Relaxed structures: F-43m GaSb(110) on P21/c NdSe2(100)

4 cells of GaSb(110) on 3 of NdSe2(100), with [1-10] along [001]; the film is strained by +2.7% and −2.8% in the plane and −0.4% along its normal. The learned potential PET-MAD placed the film on the substrate, for up to three pairs of terminations. DFT then relaxed up to 6 Å on each side of the interface, with the rest of the substrate held and the rest of the film rigid, and the same atoms of each slab alone.

The interface (44 Ga, 36 Nd, 44 Sb and 72 Se atoms), relaxed in r2SCAN+rVV10:
196
Lattice="0 8.4023 0 -12.5524 0 0 0 0 61.44" pbc="T T F"
Se -11.547 3.106 6.885
Se -7.363 3.106 6.885
Se -3.179 3.106 6.885
Se -11.464 7.308 6.888
Se -7.28 7.308 6.888
Se -3.096 7.308 6.888
Nd -9.54 1.033 7.76
Nd -5.356 1.033 7.76
Nd -1.172 1.033 7.76
Nd -9.287 5.233 7.762
Nd -5.103 5.233 7.762
Nd -0.919 5.233 7.762
Se -11.79 0.947 10.099
Se -7.606 0.947 10.099
Se -3.422 0.947 10.099
Se -9.696 3.174 10.131
Se -5.512 3.174 10.131
Se -1.328 3.174 10.131
Se -11.222 5.15 10.099
Se -7.038 5.15 10.099
Se -2.854 5.15 10.099
Se -9.131 7.375 10.129
Se -4.947 7.375 10.129
Se -0.763 7.375 10.129
Nd -11.629 3.096 12.496
Nd -7.445 3.096 12.496
Nd -3.261 3.096 12.496
Nd -11.384 7.298 12.496
Nd -7.2 7.298 12.496
Nd -3.016 7.298 12.496
Se -9.443 1.014 13.29
Se -5.259 1.014 13.29
Se -1.075 1.014 13.29
Se -9.386 5.215 13.29
Se -5.202 5.215 13.29
Se -1.018 5.215 13.29
Se -11.535 3.115 15.528
Se -7.351 3.115 15.528
Se -3.167 3.115 15.528
Se -11.478 7.316 15.528
Se -7.294 7.316 15.528
Se -3.11 7.316 15.528
Nd -9.537 1.033 16.321
Nd -5.353 1.033 16.321
Nd -1.168 1.033 16.321
Nd -9.292 5.234 16.321
Nd -5.108 5.234 16.321
Nd -0.924 5.234 16.321
Se -11.796 0.962 18.633
Se -7.611 0.962 18.633
Se -3.427 0.962 18.633
Se -11.217 5.163 18.633
Se -7.033 5.163 18.633
Se -2.849 5.163 18.633
Se -9.703 3.186 18.671
Se -5.519 3.186 18.671
Se -1.335 3.186 18.671
Se -9.125 7.387 18.671
Se -4.941 7.387 18.671
Se -0.757 7.387 18.671
Nd -11.629 3.114 20.983
Nd -7.445 3.114 20.983
Nd -3.261 3.114 20.983
Nd -11.384 7.315 20.983
Nd -7.2 7.315 20.983
Nd -3.016 7.315 20.983
Se -9.443 1.032 21.776
Se -5.259 1.032 21.776
Se -1.075 1.032 21.776
Se -9.386 5.233 21.776
Se -5.202 5.233 21.776
Se -1.018 5.233 21.776
Se -11.535 3.133 24.015
Se -7.351 3.133 24.015
Se -3.167 3.133 24.015
Se -11.478 7.334 24.015
Se -7.294 7.334 24.015
Se -3.11 7.334 24.015
Nd -9.537 1.051 24.808
Nd -5.353 1.051 24.808
Nd -1.168 1.051 24.808
Nd -9.292 5.252 24.808
Nd -5.108 5.252 24.808
Nd -0.924 5.252 24.808
Se -3.397 0.964 27.018
Se -2.831 5.155 27.037
Se -5.564 3.215 27.107
Se -1.235 3.18 27.118
Se -7.085 5.2 27.129
Se -5 7.386 27.058
Se -11.751 1.004 27.227
Se -7.654 0.97 27.171
Se -9.146 7.386 27.247
Se -0.688 7.406 27.219
Se -9.669 3.183 27.279
Se -11.168 5.168 27.259
Nd -3.32 3.11 29.238
Nd -3.08 7.308 29.262
Nd -7.315 3.11 29.532
Nd -7.048 7.319 29.482
Nd -11.64 3.114 29.597
Nd -11.362 7.311 29.617
Se -5.116 1.012 30.206
Se -5.044 5.251 30.216
Se -1.286 1.062 30.264
Se -1.223 5.192 30.256
Se -9.381 1.03 30.564
Se -9.33 5.223 30.563
Sb -6.695 3.131 32.681
Sb -6.717 7.328 32.683
Sb -12.271 3.116 32.823
Sb -12.289 7.331 32.79
Ga -1.266 1.031 32.891
Ga -1.243 5.216 32.891
Ga -8.218 1.034 32.952
Ga -8.217 5.224 32.953
Sb -3.315 1.017 34.645
Sb -3.31 5.223 34.633
Ga -4.934 3.121 34.681
Ga -4.943 7.321 34.669
Sb -9.65 1.02 35.116
Ga -11.157 3.12 35.149
Sb -9.657 5.226 35.111
Ga -11.17 7.327 35.12
Ga -1.881 1.017 36.945
Ga -1.884 5.222 36.941
Sb -6.361 3.121 36.97
Sb -6.356 7.318 36.969
Ga -7.933 1.015 37.086
Sb -0.306 3.121 37.102
Ga -7.94 5.222 37.081
Sb -0.3 7.32 37.094
Sb -9.598 1.018 39.173
Sb -3.321 1.018 39.173
Ga -11.186 3.12 39.173
Ga -4.91 3.12 39.173
Sb -9.598 5.22 39.173
Sb -3.321 5.22 39.173
Ga -11.186 7.321 39.173
Ga -4.91 7.321 39.173
Ga -8.048 1.02 41.325
Ga -1.772 1.02 41.325
Sb -6.459 3.119 41.325
Sb -0.183 3.119 41.325
Ga -8.048 5.221 41.325
Ga -1.772 5.221 41.325
Sb -6.459 7.32 41.325
Sb -0.183 7.32 41.325
Sb -9.598 1.018 43.476
Sb -3.321 1.018 43.476
Ga -11.186 3.12 43.476
Ga -4.91 3.12 43.476
Sb -9.598 5.22 43.476
Sb -3.321 5.22 43.476
Ga -11.186 7.321 43.476
Ga -4.91 7.321 43.476
Ga -8.048 1.02 45.627
Ga -1.772 1.02 45.627
Sb -6.459 3.119 45.627
Sb -0.183 3.119 45.627
Ga -8.048 5.221 45.627
Ga -1.772 5.221 45.627
Sb -6.459 7.32 45.627
Sb -0.183 7.32 45.627
Sb -9.598 1.018 47.779
Sb -3.321 1.018 47.779
Ga -11.186 3.12 47.779
Ga -4.91 3.12 47.779
Sb -9.598 5.22 47.779
Sb -3.321 5.22 47.779
Ga -11.186 7.321 47.779
Ga -4.91 7.321 47.779
Ga -8.039 1.026 49.916
Ga -1.763 1.026 49.916
Sb -6.442 3.126 49.948
Sb -0.166 3.126 49.948
Ga -8.039 5.227 49.916
Ga -1.763 5.227 49.916
Sb -6.442 7.327 49.948
Sb -0.166 7.327 49.948
Sb -9.617 1.03 52.051
Sb -3.34 1.03 52.051
Sb -9.617 5.231 52.051
Sb -3.34 5.231 52.051
Ga -11.217 3.131 52.174
Ga -4.941 3.131 52.174
Ga -11.217 7.332 52.174
Ga -4.941 7.332 52.174
Ga -7.589 1.024 53.7
Ga -1.312 1.024 53.7
Ga -7.589 5.226 53.7
Ga -1.312 5.226 53.7
Sb -12.542 3.125 54.49
Sb -6.266 3.125 54.49
Sb -12.542 7.326 54.49
Sb -6.266 7.326 54.49

The strained slab of F-43m GaSb(110) alone (44 Ga and 44 Sb atoms), relaxed in r2SCAN+rVV10:
88
Lattice="0 8.4023 0 -12.5524 0 0 0 0 35.84" pbc="T T F"
Sb -12.507 3.108 6.907
Sb -6.23 3.107 6.907
Sb -12.507 7.31 6.906
Sb -6.232 7.308 6.908
Ga -7.553 1.007 7.698
Ga -1.276 1.008 7.698
Ga -7.552 5.208 7.697
Ga -1.276 5.208 7.697
Ga -11.181 3.113 9.223
Ga -4.903 3.113 9.223
Ga -11.182 7.315 9.222
Ga -4.904 7.315 9.223
Sb -9.582 1.012 9.345
Sb -3.304 1.012 9.345
Sb -9.583 5.213 9.346
Sb -3.305 5.213 9.345
Sb -6.402 3.108 11.447
Sb -0.126 3.108 11.449
Sb -6.402 7.309 11.45
Sb -0.127 7.309 11.449
Ga -8.001 1.008 11.479
Ga -1.724 1.008 11.479
Ga -8.001 5.208 11.479
Ga -1.725 5.209 11.48
Sb -9.56 1.001 13.617
Sb -3.284 1.001 13.617
Ga -11.149 3.102 13.617
Ga -4.872 3.102 13.617
Sb -9.56 5.202 13.617
Sb -3.284 5.202 13.617
Ga -11.149 7.303 13.617
Ga -4.872 7.303 13.617
Ga -8.011 1.002 15.769
Ga -1.734 1.002 15.769
Sb -6.422 3.101 15.769
Sb -0.146 3.101 15.769
Ga -8.011 5.203 15.769
Ga -1.734 5.203 15.769
Sb -6.422 7.302 15.769
Sb -0.146 7.302 15.769
Sb -9.56 1.001 17.92
Sb -3.284 1.001 17.92
Ga -11.149 3.102 17.92
Ga -4.872 3.102 17.92
Sb -9.56 5.202 17.92
Sb -3.284 5.202 17.92
Ga -11.149 7.303 17.92
Ga -4.872 7.303 17.92
Ga -8.011 1.002 20.072
Ga -1.734 1.002 20.072
Sb -6.422 3.101 20.072
Sb -0.146 3.101 20.072
Ga -8.011 5.203 20.072
Ga -1.734 5.203 20.072
Sb -6.422 7.302 20.072
Sb -0.146 7.302 20.072
Sb -9.56 1.001 22.223
Sb -3.284 1.001 22.223
Ga -11.149 3.102 22.223
Ga -4.872 3.102 22.223
Sb -9.56 5.202 22.223
Sb -3.284 5.202 22.223
Ga -11.149 7.303 22.223
Ga -4.872 7.303 22.223
Ga -8.002 1.008 24.36
Ga -1.726 1.008 24.36
Sb -6.404 3.108 24.392
Sb -0.128 3.108 24.392
Ga -8.002 5.209 24.36
Ga -1.726 5.209 24.36
Sb -6.404 7.309 24.392
Sb -0.128 7.309 24.392
Sb -9.579 1.012 26.495
Sb -3.303 1.012 26.495
Sb -9.579 5.213 26.495
Sb -3.303 5.213 26.495
Ga -11.18 3.113 26.618
Ga -4.903 3.113 26.618
Ga -11.18 7.315 26.618
Ga -4.903 7.315 26.618
Ga -7.551 1.007 28.144
Ga -1.275 1.007 28.144
Ga -7.551 5.208 28.144
Ga -1.275 5.208 28.144
Sb -12.504 3.107 28.934
Sb -6.228 3.107 28.934
Sb -12.504 7.308 28.934
Sb -6.228 7.308 28.934
